Relaxed surfaces of Zr2Si3TeIn2 (P21/m)

Miller indices refer to the conventional cell with roughly a = 11.0 Å, b = 3.6 Å, c = 25.9 Å, beta = 91.7°. A slab's termination, or an adsorbate's site, needn't be the most stable one. Unless it was free, the lattice is the bulk crystal's, which may come from another functional.

A (21-2) slab (48 In, 72 Si, 24 Te and 48 Zr atoms), relaxed in r2SCAN+rVV10 with the first 84 atoms held:
192
Lattice="13.1798 0 0 -4.4694 26.5184 0 0 0 28.0405" pbc="T T F"
Si 2.646 24.155 11.622
Zr 6.706 26.368 11.648
Te -1.398 20.618 11.903
Si 8.64 0.742 11.965
Si 3.574 5.36 11.97
Zr 7.633 7.504 12.011
Si 12.698 2.353 12.124
In 2.647 12.011 12.095
In -0.664 12.112 12.061
In 9.28 12.109 12.102
In 5.993 12.17 12.094
Zr 9.233 22.082 12.083
Si 0.113 24.268 12.115
Te 5.114 9.014 12.201
Zr 10.163 3.238 12.444
Si 1.044 5.471 12.466
In 0.926 14.801 12.542
In 4.176 14.866 12.497
In -2.306 15.032 12.534
Zr 6.106 0.077 12.632
In 7.624 14.967 12.579
Si -2.424 24.362 12.61
Te 6.686 20.819 12.875
Si 3.571 0.962 12.952
Si 11.686 5.565 12.961
Zr 2.567 7.751 12.993
In -0.716 17.721 13.015
In 2.52 17.724 12.974
In 5.807 17.663 12.982
In 9.153 17.822 12.981
Si 7.629 2.572 13.111
Zr 4.166 22.329 13.065
Si 8.226 24.473 13.106
Te 0.018 9.214 13.173
Zr 5.094 3.465 13.429
Si 9.153 5.678 13.454
Zr 1.038 0.289 13.621
Si 5.696 24.586 13.602
Si 11.688 1.186 13.941
Si 6.62 5.788 13.948
Te 1.638 21.052 13.872
Zr 10.67 7.943 13.98
Si 2.563 2.791 14.099
Zr -0.888 22.553 14.06
Si 3.161 24.708 14.092
Te 8.144 9.443 14.168
Zr 0.033 3.688 14.42
Si 4.085 5.91 14.439
Zr 9.157 0.512 14.612
Si 0.628 24.818 14.586
Si 6.622 1.405 14.93
Si 1.556 6.023 14.934
Te -3.416 21.281 14.867
Zr 5.615 8.167 14.975
In 10.497 12.775 15.025
Zr 7.215 22.744 15.048
Si 10.68 3.016 15.089
In 0.629 12.673 15.059
In 3.974 12.832 15.058
In 7.262 12.772 15.066
Si -1.905 24.931 15.08
Te 3.096 9.677 15.166
Zr 8.145 3.901 15.408
Si -0.974 6.134 15.43
In -1.093 15.464 15.506
In 2.158 15.529 15.462
In 5.606 15.63 15.543
In 8.856 15.695 15.498
Zr 4.088 0.739 15.596
Si 8.737 25.025 15.574
Te 4.668 21.482 15.839
Si 1.553 1.625 15.916
Si 9.668 6.228 15.925
In 3.789 18.326 15.947
In 0.502 18.387 15.938
In 7.135 18.485 15.946
Zr 0.548 8.414 15.957
In -2.734 18.384 15.979
Zr 2.148 22.992 16.03
Si 5.611 3.235 16.075
Te 11.179 9.877 16.138
Si 6.207 25.135 16.07
Zr 3.076 4.128 16.393
Si 7.135 6.341 16.419
Zr 9.047 2.135 7.693
Te -1.074 7.772 7.934
Si 6.567 1.296 8.084
Si 10.516 4.356 8.171
Zr 1.388 6.466 8.33
Te 0.521 20.253 8.493
Zr 4.092 2.32 8.63
Si 8.117 4.537 8.6
Si 10.698 0.291 8.68
Si 1.56 1.527 9.042
Te 7.08 8.241 9.019
Si 5.618 4.683 9.121
Zr 9.631 6.761 9.073
Si 6.186 24.5 9.234
Te 8.655 20.678 9.252
Zr -1.822 21.569 9.299
Si 2.038 23.868 9.27
Si 3.136 4.767 9.437
In 11.124 11.285 9.35
In 1.141 11.761 9.352
Zr 12.183 2.53 9.502
In 4.209 12.769 9.484
In 7.737 11.264 9.562
In 6.631 14.532 9.643
Si 5.492 0.039 9.741
In 9.666 14.24 9.722
In -0.455 14.534 9.69
Si -0.37 23.84 9.7
Zr 3.668 25.983 9.683
In 2.584 15.342 9.857
Te 2.117 8.58 10.025
Si 0.505 4.819 10.089
Zr 4.642 7.034 10.1
Si 9.674 1.879 10.175
In 0.647 17.791 10.213
Zr 6.308 21.915 10.236
Si -2.877 23.891 10.228
In -2.435 17.256 10.252
In 7.596 17.518 10.281
Te 3.731 20.834 10.347
In 4.312 17.84 10.395
Zr 7.088 2.719 10.475
Si 11.173 4.985 10.486
Si 7.958 24.054 10.733
Zr -1.442 26.208 10.679
Si 0.466 0.486 10.805
Zr -0.489 7.274 10.943
Si 8.635 5.091 10.994
Zr 1.123 21.937 11.006
Si 4.614 2.037 11.149
Te 10.176 8.739 11.152
Si 5.08 24.123 11.298
Zr 2.055 2.979 11.475
Si 6.107 5.219 11.495
Si 3.675 25.277 16.546
Zr 12.196 0.998 16.565
Si 4.701 6.373 16.743
Si 9.637 1.94 16.891
Te -0.394 21.757 16.889
Zr 8.659 8.559 17.035
Si 1.147 25.405 17.047
Zr -2.91 23.222 17.097
Si 0.605 3.491 17.236
Si 1.824 6.442 17.307
Zr 11.224 4.288 17.361
Zr 7.163 1.258 17.566
In 5.47 12.656 17.645
Si -1.391 25.511 17.554
Te 6.051 9.662 17.693
Si -0.521 6.604 17.812
Zr 3.474 8.581 17.804
In 9.134 12.704 17.827
In 2.186 12.978 17.76
In -0.963 13.24 17.789
Si 4.577 2.098 17.866
Zr 5.14 23.462 17.941
Te 7.664 21.916 18.015
Si -3.904 25.676 17.951
In 7.198 15.154 18.184
Si 8.759 3.938 18.3
Si 10.152 6.656 18.341
In 0.116 16.256 18.318
Zr 6.114 4.513 18.357
In 3.151 15.963 18.397
In 10.237 15.962 18.351
Zr 2.068 1.447 18.538
In 2.045 19.231 18.478
In 5.573 17.726 18.556
Si 6.645 25.728 18.603
Zr 11.603 8.927 18.742
In 8.641 18.735 18.689
In -1.342 19.21 18.69
Si 3.596 5.996 18.806
Si 7.743 6.628 18.771
Te 1.126 9.818 18.788
Si 4.164 25.812 18.92
Si 12.691 2.45 18.998
Te 2.701 22.255 19.022
Zr 0.151 23.735 18.968
Zr 10.159 1.658 19.41
Si 3.553 3.687 19.36
Si 1.664 25.959 19.44
Te 9.261 10.243 19.548
Zr 8.394 24.03 19.711
Si -0.734 26.14 19.869
Si 7.684 2.681 19.956
Te -2.324 22.723 20.106
Zr 5.204 1.842 20.348

A (212) slab (48 In, 72 Si, 24 Te and 48 Zr atoms), relaxed in r2SCAN+rVV10 with the first 68 atoms held:
192
Lattice="13.1798 0 0 3.6031 26.6499 0 0 0 26.5447" pbc="T T F"
Si 8.661 24.05 11.153
Zr 4.602 26.28 11.178
Zr 10.124 2.795 11.437
Si 6.064 5.006 11.457
Zr 10.18 21.757 11.629
Si 6.126 23.941 11.646
Si 7.591 1.895 11.737
In 13.034 14.308 11.75
In 3.105 14.386 11.739
Te 2.025 8.551 11.819
In 9.803 14.518 11.845
Te 7.633 20.274 11.776
Si 11.644 0.281 11.858
Si 3.531 4.885 11.949
In 6.553 14.44 11.856
Zr 12.657 7.068 11.966
Si 3.593 23.82 12.138
Zr 12.713 26.031 12.158
Zr 5.056 2.545 12.417
Si 0.996 4.776 12.442
Zr 5.113 21.542 12.618
Si 14.24 23.701 12.63
Si 2.521 1.652 12.718
Si 6.581 0.041 12.844
Te 10.108 8.298 12.779
Te 15.765 20.04 12.773
Si 11.647 4.657 12.936
Zr 7.581 6.8 12.936
In 12.737 11.282 13.057
In 2.903 11.425 13.127
In 6.191 11.367 13.108
In 9.426 11.388 13.072
Si 11.702 23.565 13.115
Zr 7.653 25.79 13.145
Zr 13.166 2.311 13.399
Si 9.117 4.535 13.43
In 4.736 16.675 13.418
In 14.629 16.733 13.437
In 11.393 16.712 13.472
In 8.082 16.818 13.487
Zr 13.238 21.3 13.609
Si 9.173 23.443 13.608
Si 10.635 1.409 13.7
Te 5.055 8.061 13.772
Te 10.711 19.802 13.766
Si 5.118 26.448 13.827
Si 6.579 4.399 13.915
Zr 2.526 6.559 13.927
Si 6.643 23.324 14.103
Zr 15.764 25.555 14.128
Zr 8.106 2.07 14.386
Si 4.046 4.281 14.407
Zr 8.162 21.032 14.578
Si 4.108 23.216 14.596
Si 5.572 1.169 14.686
In 11.016 13.582 14.7
In 14.266 13.661 14.688
Te 5.615 19.549 14.725
Te 13.186 7.826 14.769
In 4.535 13.714 14.806
In 7.785 13.793 14.795
Si 13.229 26.206 14.808
Si 1.513 4.159 14.898
Zr 10.639 6.343 14.916
Si 14.755 23.094 15.088
Zr 10.695 25.305 15.108
Zr 3.038 1.82 15.366
Si 12.158 4.051 15.391
Si 1.481 2.662 7.444
Te 8.917 9.213 7.384
Te 14.642 21.55 7.576
Zr 3.965 3.748 7.662
Si 5.501 1.526 7.815
Zr 3.945 22.911 7.946
Si 1.443 4.981 7.992
Si 13.053 25.06 7.964
In 11.866 17.06 8.13
In 8.808 18.085 8.145
Si 10.473 5.588 8.164
Zr 6.607 7.873 8.171
In 14.827 18.217 8.227
Zr 3.042 0.435 8.311
Te 3.94 8.893 8.276
In 4.802 17.73 8.33
Si 10.652 24.756 8.43
Si 9.622 2.562 8.627
Zr 12.151 3.493 8.568
Si 8.06 5.622 8.564
Te 9.586 21.124 8.595
Si 0.4 0.984 8.707
Zr 12.16 22.583 8.745
Si 8.165 24.697 8.775
Si 5.577 5.519 8.971
In 14.556 14.948 9.017
Zr 1.571 7.565 9.121
In 11.259 14.217 9.106
In 8.106 14.628 9.109
In 4.703 14.67 9.093
Si 5.667 24.592 9.073
Zr 11.09 0.145 9.234
Te 12.193 8.755 9.401
In 8.303 11.41 9.377
Zr 7.07 3.19 9.454
Si 8.539 0.721 9.634
Si 3.171 5.421 9.629
Te 4.671 20.812 9.636
Zr 7.185 22.319 9.702
Si 16.225 24.492 9.748
Si 4.521 2.342 9.779
Zr 9.583 7.489 9.888
In 2.045 11.883 10.058
Si 13.567 5.299 10.154
In 5.221 11.829 10.242
Si 13.711 24.309 10.199
Zr 9.637 26.607 10.177
Zr 1.973 3.012 10.393
In 11.178 11.49 10.432
Si 11.12 5.244 10.483
Zr 15.244 22.027 10.596
Si 12.66 2.064 10.716
In 6.769 17.396 10.698
Si 11.194 24.191 10.724
Te 7.063 8.792 10.792
In 10.019 17.352 10.798
Te 12.718 20.534 10.773
Si 3.511 0.505 10.891
In 3.213 17.424 10.932
In 13.135 17.443 10.915
Si 8.558 5.097 10.96
Zr 4.53 7.287 10.953
In 4.426 10.676 15.612
In 7.684 10.658 15.629
Zr 3.109 20.813 15.592
Si 12.261 23.004 15.585
Si 0.525 0.945 15.654
In 10.8 10.748 15.747
Si 9.625 3.909 15.82
Te 8.101 7.567 15.772
In 14.051 10.704 15.847
Te 13.756 19.308 15.753
Si 8.159 26.037 15.828
Zr 5.575 6.073 15.949
In 9.641 16.611 16.112
Si 9.699 22.856 16.062
Zr 5.667 25.088 16.152
Si 7.108 3.791 16.345
In 2.418 16.271 16.303
Zr 11.182 1.493 16.367
Si 7.252 22.802 16.391
In 5.595 16.218 16.486
Zr 11.236 20.611 16.657
Si 4.594 3.608 16.797
Zr 13.634 5.781 16.843
Si 16.298 25.758 16.766
Si 8.677 0.73 16.91
Te 2.968 7.288 16.909
Si 4.468 22.679 16.916
Te 8.626 19.345 17.144
Zr 13.749 24.911 17.091
In 12.517 16.69 17.168
Zr 6.126 1.306 17.311
In 12.713 13.472 17.436
In 9.56 13.883 17.439
Zr 6.068 20.535 17.424
Si 1.972 3.509 17.471
In 6.264 13.152 17.528
In 2.936 13.43 17.451
Si 15.242 22.582 17.574
Si 3.636 0.466 17.838
Si 12.654 3.404 17.77
Zr 8.659 5.517 17.799
Te 11.233 6.977 17.95
Si 11.197 25.538 17.918
Si 12.759 22.478 17.98
Zr 8.668 24.607 17.977
Si 10.167 3.344 18.115
Zr 0.994 1.016 18.233
In 2.837 10.371 18.215
In 5.993 9.883 18.318
Te 3.699 19.208 18.269
In 12.011 10.015 18.4
In 8.953 11.04 18.415
Zr 14.212 20.228 18.373
Si 10.346 22.513 18.38
Si 7.767 3.041 18.581
Zr 3.694 5.189 18.598
Si 6.196 23.119 18.552
Si 15.318 26.575 18.729
Zr 3.674 24.352 18.883
Te 6.177 6.55 18.969
Si 6.158 25.438 19.1
Te 11.902 18.887 19.161

A (113) slab (48 In, 72 Si, 24 Te and 48 Zr atoms), relaxed in r2SCAN+rVV10 with the first 69 atoms held:
192
Lattice="11.5676 0 0 2.9556 27.9456 0 0 0 27.9688" pbc="T T F"
In 13.227 15.98 11.627
In 5.133 13.257 11.763
Si 5.565 23.07 11.767
Si 11.35 23.082 11.773
Si 5.501 3.134 11.919
Si 11.28 3.121 11.912
Te 10.776 19.17 12.048
Zr 3.833 25.294 12.053
Zr 3.751 5.281 12.167
Si 9.611 26.037 12.353
Si 13.66 27.677 12.399
In 10.057 15.709 12.454
In 5.279 9.971 12.551
In 2.005 12.856 12.552
Zr 4.988 20.463 12.573
Zr 4.924 0.475 12.704
Te 9.563 6.605 12.716
Si 3.258 22.636 12.838
Si 9.039 22.649 12.842
Si 3.185 2.684 12.98
Si 8.966 2.697 12.984
Te 2.661 18.728 13.106
Zr 7.3 24.858 13.118
Zr 7.236 4.871 13.249
In 10.219 12.477 13.27
In 6.945 15.363 13.271
In 2.167 9.625 13.368
Si 13.087 25.602 13.423
Si 5.568 27.243 13.469
Zr 8.473 20.052 13.656
Zr 8.391 0.039 13.769
Te 1.448 6.163 13.774
Si 6.723 22.199 13.903
Si 12.512 22.212 13.91
Si 0.873 2.251 14.049
Si 6.659 2.264 14.055
In 7.09 12.076 14.059
In 3.747 15.137 14.107
In 10.564 9.353 14.195
Te 6.168 18.304 14.191
Zr 10.775 24.43 14.191
Zr 10.709 4.41 14.308
Si 4.992 25.168 14.492
Si 9.037 26.805 14.535
Zr 11.933 19.617 14.719
Te 4.906 5.724 14.836
In 12.078 14.674 14.832
Zr 3.255 27.543 14.836
In 7.327 8.89 14.92
In 3.984 11.951 14.968
Si 4.415 21.763 14.972
Si 10.201 21.776 14.978
Si 4.351 1.828 15.124
Si 10.13 1.815 15.117
Te 9.626 17.864 15.253
Zr 2.684 23.988 15.258
Zr 2.601 3.975 15.371
Si 8.462 24.73 15.558
Si 12.51 26.371 15.604
In 8.907 14.403 15.659
In 4.129 8.665 15.756
In 12.423 11.55 15.757
Zr 3.839 19.156 15.778
Te 8.414 5.299 15.921
Zr 6.73 27.115 15.909
Si 7.889 21.343 16.047
Si 13.676 21.33 16.043
Si 2.035 1.378 16.185
Si 7.816 1.391 16.189
Si 4.456 4.272 7.544
Te 8.211 20.776 7.628
Si 3.183 24.864 7.608
Si 8.439 1.312 7.889
Zr 13.105 27.126 7.909
Si 4.355 0.044 8.037
Te 7.161 8.222 8.01
Zr 2.668 22.374 8.393
Zr 2.736 2.173 8.455
Te 10.879 6.848 8.508
In 12.396 11.467 8.565
Si 12.545 24.454 8.637
Si 11.841 3.434 8.652
Zr 2.165 5.25 8.686
In 5.798 13.516 8.743
Te 11.886 20.756 8.67
Si 6.716 24.33 8.689
Si 6.65 4.382 8.757
In 8.727 18.109 8.781
Si 0.354 0.934 8.918
In 3.01 16.956 8.879
Zr 5.032 26.663 8.871
In 9.932 9.676 8.974
Si 10.674 27.381 9.007
Zr 5.088 6.504 9.079
Zr 6.087 1.748 9.43
In 2.841 13.829 9.373
In 11.664 17.854 9.376
Zr 6.195 21.79 9.402
In 6.286 10.558 9.617
Si 4.46 24.017 9.576
Te 3.852 20.066 9.736
Si 10.223 23.944 9.665
Si 4.375 3.944 9.891
Si 9.977 3.956 9.909
Zr 8.408 26.189 9.915
Zr 8.403 6.148 9.975
In 7.706 15.621 10.135
In 8.548 12.657 10.158
Si 14.28 26.924 10.217
Si 3.789 0.548 10.259
In 3.336 10.799 10.262
Te 2.612 7.51 10.367
Zr 9.587 21.367 10.361
Zr 9.549 1.283 10.529
In 11.337 13.621 10.483
Si 7.895 23.531 10.678
Si 13.657 23.57 10.716
Si 1.985 3.503 10.831
Si 7.766 3.493 10.84
Te 7.317 19.6 11.032
Zr 11.908 25.797 10.988
Zr 11.815 5.669 11.099
In 4.858 16.309 11.153
Si 7.227 0.127 11.28
Si 6.146 26.439 11.284
In 11.712 10.346 11.391
Zr 13.092 20.936 11.427
Zr 1.464 0.882 11.61
Te 6.105 7.037 11.662
In 8.468 9.999 11.89
In 5.871 14.321 16.182
In 0.901 8.418 16.305
In 9.276 11.352 16.265
Te 13.006 17.426 16.272
Zr 6.136 23.572 16.347
Zr 6.073 3.554 16.525
Si 11.94 24.334 16.676
Si 4.415 25.974 16.678
In 6.18 11.058 16.775
Zr 7.353 18.795 16.85
Te 11.859 4.819 16.938
Zr 10.213 26.613 16.965
Si 5.605 20.951 17.126
Si 11.395 20.982 17.123
Si 5.525 0.901 17.238
In 2.597 14.011 17.227
Si 11.269 0.928 17.278
In 9.443 8.278 17.356
Zr 9.617 23.185 17.432
Zr 9.573 3.104 17.618
Te 4.927 16.973 17.558
Si 3.817 23.919 17.701
Si 7.844 25.478 17.742
In 6.417 6.499 18.049
In 11.104 14.071 17.996
Zr 10.741 18.326 18.001
Zr 13.716 26.217 18.04
Si 3.22 20.506 18.058
Si 9.179 20.511 18.074
Te 3.729 4.431 18.207
In 2.915 11.03 18.228
Si 8.947 0.514 18.299
Si 3.165 0.453 18.386
Zr 13.085 22.715 18.525
Zr 1.413 2.646 18.564
In 2.623 7.897 18.697
In 11.357 11.007 18.682
In 8.025 14.549 18.653
In 5.235 13.047 18.931
Zr 2.463 17.926 18.856
Si 11.451 25.032 18.95
In 5.549 9.226 19.116
Si 7.243 23.525 19.054
Zr 5.532 25.747 19.094
Si 0.895 0.111 19.25
In 8.152 11.287 19.236
Si 12.503 20.082 19.194
Si 6.638 0.021 19.312
Te 7.291 3.852 19.302
Zr 5.428 19.193 19.264
Si 7.309 21.019 19.324
In 11.255 6.475 19.421
Te 8.171 17.501 19.386
Zr 4.968 2.134 19.544
Zr 4.854 22.279 19.499
Te 11.908 16.273 19.86
Si 3.249 24.416 19.922
Zr 9.019 25.292 20.05
Si 10.728 23.155 20.069
Te 10.959 3.588 20.331
Si 7.393 27.578 20.35
Si 3.125 20.161 20.399

A (10-1) slab (48 In, 72 Si, 24 Te and 48 Zr atoms), relaxed in r2SCAN+rVV10 with the first 116 atoms held:
192
Lattice="7.2936 0 0 0 27.9123 0 0 0 36.2631" pbc="T T F"
Te 2.735 6.047 12.348
Te 6.382 6.047 12.348
In 2.735 9.319 12.533
In 6.382 9.319 12.533
Zr 0.912 24.398 12.456
Zr 4.559 24.398 12.456
Zr 2.735 19.747 12.551
Zr 6.382 19.747 12.551
Si 2.735 2.095 12.745
Si 6.382 2.095 12.745
Si 0.912 21.704 13.34
Si 4.559 21.704 13.34
Zr 0.912 4.052 13.534
Zr 4.559 4.052 13.534
In 0.912 14.48 13.552
In 4.559 14.48 13.552
Zr 2.735 27.314 13.629
Zr 6.382 27.314 13.629
Te 0.912 17.753 13.737
Te 4.559 17.753 13.737
Si 0.912 1.411 14.438
Si 4.559 1.411 14.438
In 0.912 11.314 14.385
In 4.559 11.314 14.385
Si 2.735 24.46 14.451
Si 6.382 24.46 14.451
Si 2.735 21.023 15.033
Si 6.382 21.023 15.033
Si 0.912 25.884 15.025
Si 4.559 25.884 15.025
In 0.912 8.124 15.076
In 4.559 8.124 15.076
Te 2.735 4.647 15.769
Te 6.382 4.647 15.769
Zr 0.912 23.031 15.844
Zr 4.559 23.031 15.844
Zr 2.735 18.401 15.954
Zr 6.382 18.401 15.954
Si 2.735 0.708 16.134
Si 6.382 0.708 16.134
In 2.735 13.512 16.111
In 6.382 13.512 16.111
Si 0.912 20.348 16.736
Si 4.559 20.348 16.736
Zr 0.912 2.65 16.928
Zr 4.559 2.65 16.928
In 2.735 10.238 16.852
In 6.382 10.238 16.852
Zr 2.735 25.934 17.021
Zr 6.382 25.934 17.021
Te 0.912 16.399 17.113
Te 4.559 16.399 17.113
In 2.735 7.187 17.678
In 6.382 7.187 17.678
Si 0.912 0.025 17.831
Si 4.559 0.025 17.831
Si 2.735 23.088 17.843
Si 6.382 23.088 17.843
Si 2.735 19.662 18.432
Si 6.382 19.662 18.432
Si 0.912 24.511 18.421
Si 4.559 24.511 18.421
In 0.912 12.499 18.585
In 4.559 12.499 18.585
Te 2.735 3.287 19.15
Te 6.382 3.287 19.15
Zr 0.912 21.665 19.242
Zr 4.559 21.665 19.242
Zr 2.735 17.037 19.335
Zr 6.382 17.037 19.335
In 0.912 9.449 19.411
In 4.559 9.449 19.411
Si 2.735 27.251 19.527
Si 6.382 27.251 19.527
Si 0.912 18.978 20.13
Si 4.559 18.978 20.13
In 0.912 6.174 20.152
In 4.559 6.174 20.152
Zr 0.912 1.285 20.309
Zr 4.559 1.285 20.309
Zr 2.735 24.568 20.42
Zr 6.382 24.568 20.42
Te 0.912 15.04 20.494
Te 4.559 15.04 20.494
In 2.735 11.563 21.187
In 6.382 11.563 21.187
Si 2.735 21.714 21.238
Si 6.382 21.714 21.238
Si 0.912 26.576 21.23
Si 4.559 26.576 21.23
Si 2.735 18.276 21.825
Si 6.382 18.276 21.825
Si 0.912 23.138 21.813
Si 4.559 23.138 21.813
In 2.735 8.373 21.878
In 6.382 8.373 21.878
Te 2.735 1.934 22.526
Te 6.382 1.934 22.526
Zr 0.912 20.285 22.634
Zr 4.559 20.285 22.634
In 2.735 5.206 22.711
In 6.382 5.206 22.711
Zr 2.735 15.634 22.729
Zr 6.382 15.634 22.729
Si 2.735 25.894 22.923
Si 6.382 25.894 22.923
Si 0.912 17.591 23.518
Si 4.559 17.591 23.518
In 0.912 10.367 23.73
In 4.559 10.367 23.73
Zr 0.912 27.851 23.712
Zr 4.559 27.851 23.712
Zr 2.735 23.201 23.807
Zr 6.382 23.201 23.807
Te 0.912 13.64 23.915
Te 4.559 13.64 23.915
Si 2.82 27.456 7.749
Si 0.838 0.469 8.169
Si 6.378 23.694 8.341
Si 2.742 23.648 8.388
Te 2.735 7.092 8.531
Te 6.383 7.083 8.52
Zr 4.466 25.753 9.008
In 6.367 11.567 9.147
Zr 0.959 25.759 9.06
In 2.753 11.515 9.152
Zr 2.731 21.184 9.345
Zr 6.381 21.219 9.319
Si 2.721 3.435 9.508
Si 6.404 3.416 9.483
In 0.901 9.079 9.934
In 4.572 9.061 9.94
In 0.959 14.012 9.864
In 4.512 14.03 9.876
Si 0.904 23.137 9.935
Si 4.559 23.137 9.944
Zr 0.915 5.43 10.138
Zr 4.559 5.425 10.134
Zr 2.716 0.783 10.243
Zr 6.437 0.784 10.223
Te 0.9 19.101 10.18
Te 4.563 19.107 10.183
Si 0.91 2.786 11.031
Si 4.571 2.784 10.981
Si 2.737 25.809 11.033
Si 6.374 25.81 10.959
In 6.395 16.183 11.179
In 2.734 16.307 11.163
Si 0.908 27.225 11.596
Si 4.561 27.253 11.557
Si 2.739 22.406 11.712
Si 6.382 22.404 11.71
In 6.381 12.422 12.04
In 2.736 12.409 12.059
In 0.912 7.265 24.223
In 4.558 7.277 24.205
Si 0.912 25.195 24.553
Si 4.555 25.192 24.551
Si 2.733 20.345 24.707
Si 6.386 20.374 24.667
In 4.56 3.379 25.1
In 0.898 3.503 25.084
Si 6.383 16.9 25.232
Si 4.557 21.79 25.23
Si 2.723 16.902 25.282
Si 0.919 21.789 25.304
Zr 0.857 18.902 26.04
Zr 4.578 18.903 26.021
Te 2.73 0.58 26.08
Te 6.393 0.585 26.084
Zr 2.735 14.261 26.129
Zr 6.379 14.256 26.125
In 2.722 10.626 26.323
In 6.392 10.607 26.329
Si 2.735 24.462 26.319
Si 6.39 24.461 26.328
In 2.781 5.656 26.387
In 6.335 5.675 26.399
Si 0.89 16.271 26.78
Si 4.572 16.251 26.755
Zr 0.913 26.38 26.944
Zr 4.563 26.415 26.919
In 0.927 8.119 27.116
In 4.54 8.171 27.111
Zr 6.335 21.84 27.203
Zr 2.828 21.845 27.255
Te 0.91 12.603 27.743
Te 4.559 12.594 27.733
Si 0.916 23.905 27.923
Si 4.551 23.95 27.875
Si 6.455 19.218 28.094
Si 4.473 20.143 28.514

A (101) slab (24 In, 36 Si, 12 Te and 24 Zr atoms), relaxed in r2SCAN+rVV10 with the first 60 atoms held:
96
Lattice="3.6468 0 0 0 28.3184 0 0 0 35.6123" pbc="T T F"
Si 2.735 19.704 11.384
Si 0.912 28.019 11.7
Si 2.735 23.159 11.853
In 2.735 13.094 12.43
Zr 0.912 2.372 12.509
Zr 2.735 26.04 12.58
In 0.912 10.347 12.715
Te 0.912 16.499 12.833
In 2.735 7.53 13.136
Si 0.912 20.459 13.053
Si 2.735 0.444 13.367
Te 2.735 4.391 13.635
Zr 0.912 23.176 13.849
Zr 2.735 18.543 13.909
Si 0.912 26.048 14.576
Si 2.735 21.201 14.725
Si 0.912 1.185 15.036
In 0.912 14.091 15.057
In 2.735 11.373 15.204
Si 2.735 24.645 15.2
In 0.912 8.604 15.584
Zr 0.912 3.836 15.876
Zr 2.735 27.525 15.918
Te 0.912 17.985 16.153
Si 0.912 21.946 16.396
Si 2.735 1.915 16.72
Te 2.735 5.876 16.963
Zr 2.735 20.025 17.24
Zr 0.912 24.655 17.199
In 2.735 15.257 17.532
In 0.912 12.488 17.912
Si 0.912 27.534 17.916
In 2.735 9.77 18.059
Si 2.735 22.676 18.08
Si 0.912 2.66 18.391
Si 2.735 26.132 18.54
Zr 0.912 5.318 19.207
Zr 2.735 0.686 19.267
Te 0.912 19.47 19.481
Si 0.912 23.417 19.749
In 0.912 16.332 19.98
Si 2.735 3.403 20.063
Te 2.735 7.363 20.283
In 2.735 13.514 20.401
Zr 0.912 26.139 20.536
Zr 2.735 21.49 20.607
In 0.912 10.767 20.686
Si 0.912 0.702 21.264
Si 2.735 24.161 21.416
Si 0.912 4.158 21.733
Si 2.735 27.616 21.885
Zr 0.912 6.829 22.541
In 2.735 17.551 22.463
Zr 2.735 2.179 22.612
In 0.912 14.804 22.747
Te 0.912 20.956 22.866
Si 0.912 24.916 23.085
In 2.735 11.987 23.168
Si 2.735 4.901 23.399
Te 2.735 8.848 23.667
Si 0.912 22.805 7.848
In 0.912 8.728 7.927
In 2.735 11.363 8.124
In 2.735 6.006 8.423
Si 2.735 21.473 8.362
Si 0.912 26.614 8.455
Te 0.912 15.651 8.825
Zr 2.735 24.494 9.185
Zr 0.912 0.805 9.304
In 0.912 13.027 9.928
Si 0.912 19.059 9.856
Si 2.735 27.2 9.994
Te 2.735 2.928 10.125
In 2.735 9.363 10.479
Zr 0.912 21.703 10.521
Zr 2.735 17.066 10.573
In 0.912 6.75 10.82
Si 0.912 24.575 11.184
Zr 0.912 27.679 23.853
Zr 2.735 23.006 23.992
Si 0.912 2.207 24.647
Si 2.735 25.702 24.678
In 0.912 16.965 25.009
Si 0.912 5.678 25.112
Si 2.735 0.803 25.275
In 2.735 14.392 25.522
In 0.912 11.849 25.795
Zr 2.735 3.701 25.897
Zr 0.912 8.323 25.901
Te 0.912 22.46 26.358
Si 0.912 26.516 26.419
Si 2.735 6.289 26.653
Zr 2.735 24.592 27.098
Zr 0.912 0.796 27.181
Te 2.735 10.057 27.432
Si 2.735 27.127 27.963
